Relaxed structures: Immm RbO(011) on P63mc ZnO(11-20)

3 cells of RbO(011) on 2 of ZnO(11-20), with [11-1] along [0001]; the film is strained by +3.1% and −1.2% in the plane and −0.8% along its normal. The learned potential PET-MAD placed the film on the substrate, for up to three pairs of terminations. DFT then relaxed up to 6 Å on each side of the interface, with the rest of the substrate held and the rest of the film rigid, and the same atoms of each slab alone.

The interface (80 O, 24 Rb and 56 Zn atoms), relaxed in r2SCAN+rVV10:
160
Lattice="5.2019 0 0 0 11.1961 0 0 0 53.76" pbc="T T F"
O 3.242 0.98 7.226
O 0.642 4.628 7.229
O 3.242 6.578 7.226
O 0.642 10.227 7.229
Zn 5.065 0.711 7.472
Zn 2.465 4.895 7.474
Zn 5.065 6.309 7.472
Zn 2.465 10.493 7.474
O 0.631 1.843 8.848
Zn 2.601 1.911 8.797
Zn 0 3.692 8.795
O 3.232 3.761 8.847
O 0.631 7.442 8.848
Zn 2.601 7.509 8.797
Zn 0 9.29 8.795
O 3.232 9.359 8.847
O 3.218 0.95 10.444
O 0.618 4.651 10.445
O 3.218 6.548 10.444
O 0.618 10.249 10.445
Zn 5.193 0.916 10.478
Zn 2.592 4.683 10.479
Zn 5.193 6.514 10.478
Zn 2.592 10.281 10.479
O 0.627 1.866 12.067
Zn 2.603 1.866 12.067
Zn 0.002 3.732 12.067
O 3.228 3.732 12.067
O 0.627 7.464 12.067
Zn 2.603 7.464 12.067
Zn 0.002 9.33 12.067
O 3.228 9.33 12.067
Zn 0.002 0.933 13.683
O 3.228 0.933 13.683
O 0.627 4.665 13.683
Zn 2.603 4.665 13.683
Zn 0.002 6.531 13.683
O 3.228 6.531 13.683
O 0.627 10.263 13.683
Zn 2.603 10.263 13.683
O 0.627 1.866 15.299
Zn 2.603 1.866 15.299
Zn 0.002 3.732 15.299
O 3.228 3.732 15.299
O 0.627 7.464 15.299
Zn 2.603 7.464 15.299
Zn 0.002 9.33 15.299
O 3.228 9.33 15.299
Zn 0.002 0.933 16.915
O 3.228 0.933 16.915
O 0.627 4.665 16.915
Zn 2.603 4.665 16.915
Zn 0.002 6.531 16.915
O 3.228 6.531 16.915
O 0.627 10.263 16.915
Zn 2.603 10.263 16.915
O 0.627 1.866 18.531
Zn 2.603 1.866 18.531
Zn 0.002 3.732 18.531
O 3.228 3.732 18.531
O 0.627 7.464 18.531
Zn 2.603 7.464 18.531
Zn 0.002 9.33 18.531
O 3.228 9.33 18.531
Zn 0.002 0.933 20.147
O 3.228 0.933 20.147
O 0.627 4.665 20.147
Zn 2.603 4.665 20.147
Zn 0.002 6.531 20.147
O 3.228 6.531 20.147
O 0.627 10.263 20.147
Zn 2.603 10.263 20.147
O 0.627 1.866 21.763
Zn 2.603 1.866 21.763
Zn 0.002 3.732 21.763
O 3.228 3.732 21.763
O 0.627 7.464 21.763
Zn 2.603 7.464 21.763
Zn 0.002 9.33 21.763
O 3.228 9.33 21.763
Zn 0 0.947 23.385
O 3.223 0.951 23.421
Zn 2.603 4.647 23.381
O 0.628 4.666 23.375
O 3.224 6.523 23.373
Zn 5.199 6.525 23.369
O 0.635 10.273 23.365
Zn 2.613 10.282 23.378
Zn 5.195 3.679 24.939
Zn 2.573 7.479 24.938
Zn 5.188 9.336 24.931
O 0.637 1.825 25.023
O 3.226 3.709 24.981
O 0.594 7.463 25.006
O 3.211 9.349 25.028
Zn 2.619 1.837 25.102
O 0.607 4.612 26.575
Zn 2.571 4.599 26.626
Zn 5.131 6.418 26.578
O 3.167 6.502 26.568
O 0.633 10.252 26.598
Zn 0.025 0.942 26.691
Zn 2.611 10.341 26.668
O 3.247 0.967 26.774
Zn 5.007 9.025 27.787
Zn 2.344 7.656 27.863
Zn 5.053 3.475 27.956
O 3.227 3.706 28.176
O 0.539 7.347 28.197
O 3.208 9.287 28.232
O 0.708 1.852 28.254
Zn 2.632 1.861 28.547
Rb 0.481 11.136 30.218
O 3.079 1.322 30.42
Rb 2.214 4.426 30.534
Rb 4.133 7.647 30.698
O 4.863 5.096 31.313
O 1.375 8.787 31.303
O 2.12 1.783 31.493
Rb 4.691 2.703 32.406
O 3.949 5.433 32.435
O 0.451 9.287 32.368
Rb 2.975 10.467 32.622
Rb 1.296 6.623 32.919
Rb 2.119 1.836 35.089
Rb 3.849 5.54 35.129
Rb 0.348 9.293 35.118
O 4.634 2.945 35.584
O 1.167 6.677 35.584
O 2.9 10.409 35.584
O 3.786 3.307 36.784
O 0.318 7.039 36.784
O 2.052 10.772 36.784
Rb 4.566 0.713 37.282
Rb 1.099 4.445 37.282
Rb 2.832 8.177 37.282
Rb 3.695 3.361 39.596
Rb 0.227 7.093 39.596
Rb 1.961 10.826 39.596
O 4.48 0.772 40.09
O 1.012 4.504 40.09
O 2.746 8.236 40.09
O 3.632 1.135 41.29
O 0.164 4.867 41.29
O 1.898 8.599 41.29
Rb 0.944 2.272 41.788
Rb 2.678 6.005 41.788
Rb 4.412 9.736 41.788
Rb 3.545 1.211 44.106
Rb 0.077 4.943 44.106
Rb 1.811 8.675 44.106
O 0.872 2.31 44.624
O 2.606 6.042 44.624
O 4.34 9.774 44.624
O 5.183 2.725 45.782
O 1.715 6.457 45.782
O 3.449 10.189 45.782
Rb 0.735 0.123 46.315
Rb 2.469 3.855 46.315
Rb 4.203 7.587 46.315

The strained slab of Immm RbO(011) alone (24 O and 24 Rb atoms), relaxed in r2SCAN+rVV10:
48
Lattice="5.2019 0 0 0 11.1961 0 0 0 28.8" pbc="T T F"
Rb 0.62 0.166 6.54
Rb 2.356 3.899 6.54
Rb 4.091 7.629 6.54
O 3.123 1.292 7.084
O 4.861 5.023 7.084
O 1.391 8.755 7.084
O 2.204 1.712 8.207
O 3.94 5.444 8.207
O 0.472 9.176 8.207
Rb 4.763 2.811 8.747
Rb 1.298 6.545 8.748
Rb 3.03 10.277 8.747
Rb 2.173 1.823 11.054
Rb 3.908 5.555 11.053
Rb 0.44 9.287 11.054
O 4.701 2.949 11.543
O 1.233 6.681 11.543
O 2.967 10.413 11.543
O 3.853 3.311 12.743
O 0.385 7.043 12.743
O 2.119 10.775 12.743
Rb 4.633 0.717 13.241
Rb 1.165 4.449 13.241
Rb 2.899 8.181 13.241
Rb 3.762 3.365 15.556
Rb 0.294 7.097 15.556
Rb 2.028 10.829 15.556
O 4.547 0.776 16.05
O 1.079 4.508 16.05
O 2.813 8.24 16.05
O 3.699 1.138 17.249
O 0.231 4.87 17.249
O 1.965 8.602 17.249
Rb 1.011 2.276 17.748
Rb 2.745 6.008 17.748
Rb 4.479 9.74 17.748
Rb 3.612 1.214 20.065
Rb 0.144 4.946 20.065
Rb 1.878 8.678 20.065
O 0.939 2.314 20.583
O 2.672 6.046 20.583
O 4.407 9.778 20.583
O 0.048 2.729 21.741
O 1.782 6.461 21.741
O 3.515 10.193 21.741
Rb 0.802 0.127 22.274
Rb 2.536 3.859 22.274
Rb 4.27 7.591 22.274
